Relaxed structures: Ni(111) on LiTaO3(10−10) (lithium niobate structure)

The metal film is strained to fit the substrate, and the learned potential PET-MAD placed it. DFT then relaxed the substrate's upper half and the film's two nearest planes, with the rest of the film rigid.

The substrate's slab alone (24 Li, 72 O and 24 Ta atoms), relaxed in r2SCAN+rVV10:
120
Lattice="-1.7823 4.7951 0 -25.8014 -9.5902 0 0 0 27.3327" pbc="T T F"
O -19.264 -6.69 5.5
O -27.188 -5.12 5.5
O -6.363 -1.895 5.5
O -14.288 -0.325 5.5
Li -17.438 -6.438 6.149
Li -25.642 -4.116 6.149
Li -4.537 -1.643 6.149
Li -12.741 0.679 6.149
O -23.817 -7.052 6.429
O -17.973 -3.023 6.428
O -10.917 -2.257 6.429
O -5.072 1.772 6.428
O -22.327 -4.629 6.499
O -15.262 -3.885 6.499
O -9.426 0.166 6.499
O -2.361 0.91 6.499
Ta -13.714 -4.887 6.781
Ta -21.809 -2.86 6.781
Ta -0.813 -0.091 6.781
Ta -8.908 1.935 6.781
Ta -23.27 -5.986 7.727
Ta -16.862 -3.474 7.727
Ta -10.369 -1.19 7.727
Ta -3.961 1.321 7.727
O -21.309 -6.739 7.792
O -8.408 -1.944 7.792
O -15.869 -1.622 7.793
O -2.968 3.173 7.793
O -25.638 -8.656 8.012
O -17.191 -5.362 7.999
O -24.752 -4.771 8
O -12.737 -3.861 8.012
O -20.4 -2.998 8.011
O -4.291 -0.567 7.999
O -11.852 0.025 8
O -7.499 1.798 8.011
Li -20.484 -4.957 8.21
Li -14.081 -2.434 8.211
Li -7.583 -0.162 8.21
Li -1.18 2.362 8.211
O -23.642 -7.16 9.244
O -17.911 -2.828 9.244
O -10.741 -2.365 9.244
O -5.011 1.967 9.244
O -22.039 -4.769 9.415
O -15.135 -3.591 9.415
O -9.138 0.026 9.415
O -2.234 1.204 9.415
Ta -24.331 -9.044 9.463
Li -21.536 -8.005 9.463
Ta -17.88 -6.646 9.463
Li -15.085 -5.607 9.463
Ta -11.43 -4.249 9.463
Li -8.635 -3.21 9.463
Ta -4.98 -1.851 9.463
Li -2.185 -0.812 9.463
O -26.43 -6.122 9.662
O -19.344 -5.434 9.662
O -13.529 -1.327 9.662
O -6.443 -0.639 9.662
O -25.609 -8.38 10.747
Li -24.523 -6.352 10.656
Li -18.048 -4.014 10.656
O -12.709 -3.587 10.749
O -20.199 -3.188 10.747
Li -11.616 -1.555 10.658
Li -5.147 0.78 10.656
O -7.299 1.608 10.748
O -16.885 -5.58 10.822
O -24.662 -4.406 10.822
O -3.983 -0.785 10.821
O -11.762 0.39 10.821
Ta -20.959 -5.06 10.88
Ta -14.508 -2.664 10.88
Ta -8.057 -0.264 10.88
Ta -1.607 2.13 10.881
O -21.354 -6.944 11.057
O -8.454 -2.149 11.056
O -16.037 -1.496 11.056
O -3.136 3.299 11.056
O -26.543 -6.152 12.33
O -19.449 -5.486 12.331
O -22.103 -4.428 12.345
O -14.96 -3.891 12.344
O -13.641 -1.356 12.328
O -6.547 -0.69 12.329
O -9.203 0.367 12.344
O -2.059 0.903 12.345
O -23.772 -7.165 12.429
O -18.013 -2.908 12.428
O -10.871 -2.37 12.432
O -5.111 1.886 12.428
Ta -22.026 -8.167 12.496
Ta -9.125 -3.37 12.496
Ta -17.345 -1.01 12.498
Ta -4.443 3.784 12.496
Li -13.091 -4.655 13.163
Li -21.187 -2.631 13.184
Li -0.191 0.143 13.192
Li -8.293 2.167 13.182
Ta -25.126 -6.439 13.455
Ta -18.565 -4.341 13.454
Ta -12.225 -1.64 13.456
Ta -5.661 0.453 13.455
O -21.281 -7.087 13.76
O -8.373 -2.29 13.755
O -16.071 -1.341 13.757
O -3.172 3.453 13.76
O -16.98 -5.3 13.86
O -24.556 -4.681 13.855
O -4.079 -0.506 13.857
O -11.653 0.118 13.858
Li -21.347 -5.232 14.064
Li -14.909 -2.791 14.067
Li -8.446 -0.431 14.066
Li -2.009 2.002 14.064
O -25.875 -7.724 14.502
O -19.969 -3.858 14.505
O -12.975 -2.92 14.51
O -7.065 0.936 14.505

The substrate's slab alone (24 Li, 72 O and 24 Ta atoms), relaxed in r2SCAN+rVV10:
120
Lattice="-1.7823 4.7951 0 -25.8014 -9.5902 0 0 0 27.3327" pbc="T T F"
O -19.264 -6.69 5.5
O -27.188 -5.12 5.5
O -6.363 -1.895 5.5
O -14.288 -0.325 5.5
Li -17.438 -6.438 6.149
Li -25.642 -4.116 6.149
Li -4.537 -1.643 6.149
Li -12.741 0.679 6.149
O -23.817 -7.052 6.429
O -17.973 -3.023 6.428
O -10.917 -2.257 6.429
O -5.072 1.772 6.428
O -22.327 -4.629 6.499
O -15.262 -3.885 6.499
O -9.426 0.166 6.499
O -2.361 0.91 6.499
Ta -13.714 -4.887 6.781
Ta -21.809 -2.86 6.781
Ta -0.813 -0.091 6.781
Ta -8.908 1.935 6.781
Ta -23.27 -5.986 7.727
Ta -16.862 -3.474 7.727
Ta -10.369 -1.19 7.727
Ta -3.961 1.321 7.727
O -21.309 -6.739 7.792
O -8.408 -1.944 7.792
O -15.869 -1.622 7.793
O -2.968 3.173 7.793
O -25.638 -8.656 8.012
O -17.191 -5.362 7.999
O -24.752 -4.771 8
O -12.737 -3.861 8.012
O -20.4 -2.998 8.011
O -4.291 -0.567 7.999
O -11.852 0.025 8
O -7.499 1.798 8.011
Li -20.484 -4.957 8.21
Li -14.081 -2.434 8.211
Li -7.583 -0.162 8.21
Li -1.18 2.362 8.211
O -23.642 -7.16 9.244
O -17.911 -2.828 9.244
O -10.741 -2.365 9.244
O -5.011 1.967 9.244
O -22.039 -4.769 9.415
O -15.135 -3.591 9.415
O -9.138 0.026 9.415
O -2.234 1.204 9.415
Ta -24.331 -9.044 9.463
Li -21.536 -8.005 9.463
Ta -17.88 -6.646 9.463
Li -15.085 -5.607 9.463
Ta -11.43 -4.249 9.463
Li -8.635 -3.21 9.463
Ta -4.98 -1.851 9.463
Li -2.185 -0.812 9.463
O -26.43 -6.122 9.662
O -19.344 -5.434 9.662
O -13.529 -1.327 9.662
O -6.443 -0.639 9.662
Li -24.575 -6.365 10.706
Li -18.093 -4.034 10.702
Li -11.674 -1.57 10.706
Li -5.192 0.761 10.702
O -25.627 -8.427 10.765
O -16.887 -5.601 10.825
O -24.678 -4.392 10.825
O -12.727 -3.632 10.765
O -20.241 -3.164 10.765
O -3.986 -0.805 10.825
O -11.777 0.403 10.825
O -7.34 1.631 10.765
Ta -20.981 -5.07 10.891
Ta -14.531 -2.672 10.891
Ta -8.08 -0.275 10.891
Ta -1.63 2.123 10.891
O -21.296 -6.96 11.079
O -8.395 -2.165 11.079
O -16.002 -1.445 11.079
O -3.101 3.35 11.079
O -26.47 -6.214 12.306
O -19.436 -5.394 12.304
Li -13.066 -4.824 12.294
O -22.108 -4.421 12.329
O -14.964 -3.897 12.33
Li -21.279 -2.485 12.291
O -13.569 -1.419 12.306
O -6.535 -0.599 12.304
Li -0.165 -0.029 12.294
O -9.207 0.374 12.329
O -2.063 0.898 12.33
Li -8.379 2.31 12.291
O -18.118 -2.87 12.55
O -5.217 1.925 12.55
Ta -22.059 -8.165 12.56
O -23.834 -7.282 12.558
Ta -9.159 -3.37 12.56
O -10.933 -2.486 12.558
Ta -17.367 -1.033 12.56
Ta -4.467 3.762 12.56
Ta -25.139 -6.403 13.565
Ta -18.548 -4.382 13.561
Ta -12.238 -1.608 13.565
Ta -5.648 0.413 13.561
O -21.304 -7.028 13.729
O -8.403 -2.233 13.729
O -16.051 -1.393 13.729
O -3.15 3.402 13.729
O -16.917 -5.258 13.916
O -24.463 -4.68 13.915
O -4.016 -0.463 13.916
O -11.563 0.116 13.915
Li -21.325 -5.191 14.187
Li -14.871 -2.797 14.19
Li -8.424 -0.396 14.187
Li -1.97 1.998 14.19
O -25.937 -7.402 14.806
O -19.808 -4.133 14.797
O -13.037 -2.607 14.806
O -6.907 0.662 14.797

The strained film alone (104 Ni atoms), relaxed in r2SCAN+rVV10:
104
Lattice="-1.7823 4.7951 0 -25.8014 -9.5902 0 0 0 27.3327" pbc="T T F"
Ni -23.939 -7.724 17.255
Ni -26.335 -7.355 17.255
Ni -17.642 -6.433 17.255
Ni -20.038 -6.064 17.255
Ni -22.434 -5.695 17.255
Ni -24.83 -5.326 17.255
Ni -27.226 -4.957 17.255
Ni -13.741 -4.773 17.255
Ni -16.137 -4.404 17.255
Ni -18.533 -4.035 17.255
Ni -20.929 -3.666 17.255
Ni -23.325 -3.298 17.255
Ni -9.84 -3.113 17.255
Ni -12.236 -2.744 17.255
Ni -14.632 -2.375 17.255
Ni -17.028 -2.007 17.255
Ni -5.939 -1.453 17.255
Ni -8.335 -1.084 17.255
Ni -10.731 -0.716 17.255
Ni -13.127 -0.347 17.255
Ni -2.038 0.207 17.255
Ni -4.434 0.575 17.255
Ni -6.83 0.944 17.255
Ni -9.226 1.313 17.255
Ni -2.929 2.604 17.255
Ni -5.325 2.973 17.255
Ni -20.225 -7.5 19.212
Ni -22.621 -7.132 19.212
Ni -25.017 -6.763 19.212
Ni -16.324 -5.841 19.212
Ni -18.72 -5.472 19.212
Ni -21.116 -5.103 19.212
Ni -23.512 -4.734 19.212
Ni -25.908 -4.365 19.212
Ni -12.423 -4.181 19.212
Ni -14.819 -3.812 19.212
Ni -17.215 -3.443 19.212
Ni -19.611 -3.074 19.212
Ni -8.522 -2.521 19.212
Ni -10.918 -2.152 19.212
Ni -13.314 -1.783 19.212
Ni -15.71 -1.414 19.212
Ni -4.621 -0.861 19.212
Ni -7.017 -0.492 19.212
Ni -9.413 -0.123 19.212
Ni -11.809 0.246 19.212
Ni -0.72 0.799 19.212
Ni -3.116 1.168 19.212
Ni -5.512 1.537 19.212
Ni -7.908 1.905 19.212
Ni -1.611 3.196 19.212
Ni -4.007 3.565 19.212
Ni -25.205 -8.201 21.178
Ni -18.908 -6.91 21.178
Ni -21.304 -6.541 21.178
Ni -23.7 -6.172 21.178
Ni -26.096 -5.804 21.178
Ni -15.007 -5.25 21.178
Ni -17.403 -4.881 21.178
Ni -19.799 -4.513 21.178
Ni -22.195 -4.144 21.178
Ni -24.591 -3.775 21.178
Ni -11.106 -3.59 21.178
Ni -13.502 -3.222 21.178
Ni -15.898 -2.853 21.178
Ni -18.294 -2.484 21.178
Ni -7.205 -1.931 21.178
Ni -9.601 -1.562 21.178
Ni -11.997 -1.193 21.178
Ni -14.393 -0.824 21.178
Ni -3.304 -0.271 21.178
Ni -5.7 0.098 21.178
Ni -8.096 0.467 21.178
Ni -10.492 0.836 21.178
Ni -1.799 1.758 21.178
Ni -4.195 2.127 21.178
Ni -6.591 2.496 21.178
Ni -2.69 4.156 21.178
Ni -23.904 -7.648 23.179
Ni -26.3 -7.279 23.179
Ni -17.607 -6.357 23.179
Ni -20.003 -5.988 23.179
Ni -22.399 -5.619 23.179
Ni -24.795 -5.25 23.179
Ni -27.191 -4.881 23.179
Ni -13.706 -4.697 23.179
Ni -16.102 -4.328 23.179
Ni -18.498 -3.959 23.179
Ni -20.895 -3.59 23.179
Ni -23.291 -3.222 23.179
Ni -9.806 -3.037 23.179
Ni -12.202 -2.668 23.179
Ni -14.598 -2.299 23.179
Ni -16.994 -1.931 23.179
Ni -5.905 -1.377 23.179
Ni -8.301 -1.008 23.179
Ni -10.697 -0.64 23.179
Ni -13.093 -0.271 23.179
Ni -2.004 0.283 23.179
Ni -4.4 0.651 23.179
Ni -6.796 1.02 23.179
Ni -9.192 1.389 23.179
Ni -2.895 2.68 23.179
Ni -5.291 3.049 23.179
